Relaxed structures: MoSe2 on PtTeS

In the stack, the two sheets are strained by up to about 3% to share a cell.

The stack (Mo4Pt3S3Se8Te3), relaxed in r2SCAN+rVV10:
21
Lattice="6.5607 0 0 -3.2803 5.6817 0 0 0 23.3377" pbc="T T F"
Te 1.091 1.893 7.017
Te -2.186 3.79 7.016
Te 1.094 5.68 7.016
Pt -0.001 0 8.446
Pt 3.28 1.894 8.438
Pt 0 3.787 8.444
S 2.19 0.008 9.635
S 5.462 1.894 9.641
S 2.188 3.781 9.639
Se 0.315 2.065 13.006
Se 3.589 2.064 13.003
Se -1.331 4.898 13.014
Se 1.949 4.909 13.009
Mo 0.31 0.171 14.679
Mo 3.589 0.171 14.679
Mo -1.33 3.008 14.679
Mo 1.951 3.012 14.678
Se 0.311 2.064 16.348
Se 3.59 2.064 16.348
Se -1.33 4.904 16.348
Se 1.95 4.905 16.348
